Relaxed crystal structures

NdNi4Al (Cmmm), relaxed in r2SCAN:
{"group": "Cmmm", "cell": {"a": 5.078, "b": 8.471, "c": 3.999}, "sites": [["Nd", "2a", 0, 0, 0], ["Ni", "4f", 0.25, 0.25, 0.5], ["Ni", "4i", 0, 0.3312, 0], ["Al", "2c", 0.5, 0, 0.5]]}

TbNi4Cu (Cmmm), relaxed in r2SCAN:
{"group": "Cmmm", "cell": {"a": 4.816, "b": 8.484, "c": 3.943}, "sites": [["Tb", "2a", 0, 0, 0], ["Ni", "4f", 0.25, 0.25, 0.5], ["Ni", "4i", 0, 0.3258, 0], ["Cu", "2c", 0.5, 0, 0.5]]}

LuNi4As (Cmmm), relaxed in r2SCAN:
{"group": "Cmmm", "cell": {"a": 4.962, "b": 8.14, "c": 3.97}, "sites": [["Lu", "2a", 0, 0, 0], ["Ni", "4f", 0.25, 0.25, 0.5], ["Ni", "4i", 0, 0.3354, 0], ["As", "2c", 0.5, 0, 0.5]]}

ScNi4Al (Cmmm), relaxed in r2SCAN:
{"group": "Cmmm", "cell": {"a": 4.801, "b": 8.168, "c": 3.977}, "sites": [["Sc", "2a", 0, 0, 0], ["Ni", "4f", 0.25, 0.25, 0.5], ["Ni", "4i", 0, 0.3297, 0], ["Al", "2c", 0.5, 0, 0.5]]}

Sc2Ni8Al2H (C2), no spin, relaxed in r2SCAN:
{"group": "C2", "cell": {"a": 9.468, "b": 7.929, "c": 4.9, "beta": 120.3}, "sites": [["Sc", "4c", 0.2532, 0, 0.0128], ["Ni", "4c", 0.0876, -0.0005, 0.3747], ["Ni", "4c", 0.4189, 0.0007, 0.6868], ["Ni", "2a", 0, 0.2454, 0], ["Ni", "2a", 0, 0.7566, 0], ["Ni", "2b", 0, 0.2598, 0.5], ["Ni", "2b", 0, 0.7419, 0.5], ["Al", "4c", 0.2501, 0.2505, 0.5012], ["H", "2a", 0, 0.0317, 0]]}

TbNi4Cu (Cmmm), relaxed in PBEsol:
{"group": "Cmmm", "cell": {"a": 4.785, "b": 8.45, "c": 3.929}, "sites": [["Tb", "2a", 0, 0, 0], ["Ni", "4f", 0.25, 0.25, 0.5], ["Ni", "4i", 0, 0.3249, 0], ["Cu", "2c", 0.5, 0, 0.5]]}

LaNi4Cu (Cmmm), relaxed in PBEsol:
{"group": "Cmmm", "cell": {"a": 4.889, "b": 8.62, "c": 3.958}, "sites": [["La", "2a", 0, 0, 0], ["Ni", "4f", 0.25, 0.25, 0.5], ["Ni", "4i", 0, 0.3232, 0], ["Cu", "2c", 0.5, 0, 0.5]]}

NdNi4Cu (Cmmm), relaxed in r2SCAN:
{"group": "Cmmm", "cell": {"a": 4.89, "b": 8.639, "c": 3.953}, "sites": [["Nd", "2a", 0, 0, 0], ["Ni", "4f", 0.25, 0.25, 0.5], ["Ni", "4i", 0, 0.3254, 0], ["Cu", "2c", 0.5, 0, 0.5]]}

DyNi4Al (Cmmm), relaxed in r2SCAN:
{"group": "Cmmm", "cell": {"a": 4.961, "b": 8.346, "c": 3.98}, "sites": [["Dy", "2a", 0, 0, 0], ["Ni", "4f", 0.25, 0.25, 0.5], ["Ni", "4i", 0, 0.3311, 0], ["Al", "2c", 0.5, 0, 0.5]]}

YNi4As (Cmmm), relaxed in r2SCAN:
{"group": "Cmmm", "cell": {"a": 5.013, "b": 8.255, "c": 3.972}, "sites": [["Y", "2a", 0, 0, 0], ["Ni", "4f", 0.25, 0.25, 0.5], ["Ni", "4i", 0, 0.3355, 0], ["As", "2c", 0.5, 0, 0.5]]}
